Relaxed surfaces of PtPd2Al6 (Immm)

Miller indices refer to the conventional cell with roughly a = 4.2 Å, b = 12.5 Å, c = 5.9 Å. A slab's termination, or an adsorbate's site, needn't be the most stable one. Unless it was free, the lattice is the bulk crystal's, which may come from another functional.

A (101) slab (18 Al, 6 Pd and 3 Pt atoms), relaxed in RPBE:
27
Lattice="7.3194 0 0 -3.6386 6.3509 0 0 0 22.9252" pbc="T T F"
Al 3.628 2.091 7.468
Al 0.011 4.188 7.468
Al 3.677 6.345 7.478
Pd 4.876 4.206 8.028
Pd 1.225 6.322 8.028
Pt 1.211 2.09 8.089
Al 6.076 2.089 8.873
Al 2.442 4.213 8.879
Al -1.208 6.31 8.873
Al 1.213 2.092 10.634
Al 4.875 4.213 10.608
Al 1.232 6.324 10.608
Pd 6.081 2.096 11.463
Pt 2.438 4.207 11.463
Pd -1.205 6.319 11.463
Al 3.644 2.09 12.317
Al 0.002 4.201 12.317
Al 3.664 6.322 12.291
Al 2.435 4.201 14.046
Al 6.085 2.104 14.053
Al -1.199 6.326 14.053
Pt 3.665 6.324 14.837
Pd 3.652 2.093 14.897
Pd 0.001 4.209 14.897
Al 1.2 2.07 15.447
Al 4.866 4.227 15.457
Al 1.249 6.324 15.457

A (101) slab with CO added as an adsorbate (18 Al, 1 C, 1 O, 6 Pd and 3 Pt atoms), relaxed in RPBE with the first 18 atoms held:
29
Lattice="7.3194 0 0 -3.6386 6.3509 0 0 0 22.9252" pbc="T T F"
Al 3.628 2.091 6.218
Al 0.011 4.188 6.218
Al 3.677 6.345 6.228
Pt 1.211 2.09 6.839
Pd 4.876 4.206 6.778
Pd 1.225 6.322 6.778
Al 6.076 2.089 7.623
Al 2.442 4.213 7.629
Al -1.208 6.31 7.623
Al 1.213 2.092 9.384
Al 4.875 4.213 9.358
Al 1.232 6.324 9.358
Pd 6.081 2.096 10.213
Pt 2.438 4.207 10.213
Pd -1.205 6.319 10.213
Al 3.664 6.322 11.041
Al 3.644 2.09 11.067
Al 0.002 4.201 11.067
Al -1.196 2.142 12.765
Al 2.393 4.207 12.765
Al -1.171 6.279 12.764
Pd 3.662 2.091 13.59
Pt 3.676 6.325 13.552
Pd 0.009 4.208 13.943
Al 4.93 0.052 14.15
Al 1.263 2.002 14.14
Al 4.788 4.214 14.148
C 0.003 4.214 15.911
O 0.005 4.215 17.071

A (101) slab with CO added as an adsorbate (18 Al, 1 C, 1 O, 6 Pd and 3 Pt atoms), relaxed in RPBE with the first 18 atoms held:
29
Lattice="7.3194 0 0 -3.6386 6.3509 0 0 0 22.9252" pbc="T T F"
Al 3.628 2.091 6.218
Al 0.011 4.188 6.218
Al 3.677 6.345 6.228
Pt 1.211 2.09 6.839
Pd 4.876 4.206 6.778
Pd 1.225 6.322 6.778
Al 6.076 2.089 7.623
Al 2.442 4.213 7.629
Al -1.208 6.31 7.623
Al 1.213 2.092 9.384
Al 4.875 4.213 9.358
Al 1.232 6.324 9.358
Pd 6.081 2.096 10.213
Pt 2.438 4.207 10.213
Pd -1.205 6.319 10.213
Al 3.664 6.322 11.041
Al 3.644 2.09 11.067
Al 0.002 4.201 11.067
Al 6.115 2.042 12.758
Al 2.463 4.25 12.761
Al -1.268 6.321 12.759
Pd 3.65 2.086 13.577
Pd -0.006 4.204 13.577
Pt 3.663 6.32 13.908
Al 1.255 2.165 14.122
Al 4.919 4.12 14.131
Al 1.129 6.316 14.13
C 3.666 6.324 15.845
O 3.668 6.323 17.009

A (101) slab with CO added as an adsorbate (18 Al, 1 C, 1 O, 6 Pd and 3 Pt atoms), relaxed in RPBE with the first 18 atoms held:
29
Lattice="7.3194 0 0 -3.6386 6.3509 0 0 0 22.9252" pbc="T T F"
Al 3.628 2.091 6.218
Al 0.011 4.188 6.218
Al 3.677 6.345 6.228
Pt 1.211 2.09 6.839
Pd 4.876 4.206 6.778
Pd 1.225 6.322 6.778
Al 6.076 2.089 7.623
Al 2.442 4.213 7.629
Al -1.208 6.31 7.623
Al 1.213 2.092 9.384
Al 4.875 4.213 9.358
Al 1.232 6.324 9.358
Pd 6.081 2.096 10.213
Pt 2.438 4.207 10.213
Pd -1.205 6.319 10.213
Al 3.664 6.322 11.041
Al 3.644 2.09 11.067
Al 0.002 4.201 11.067
Al 6.081 2.082 12.804
Al 2.433 4.215 12.796
Al -1.171 6.322 12.806
Pd 3.653 2.099 13.626
Pd 0.004 4.19 13.623
Pt 3.683 6.321 13.567
Al 1.21 2.066 14.173
Al 4.877 4.221 14.177
Al 1.254 6.319 14.283
C 1.144 6.258 16.302
O 1.059 6.221 17.452
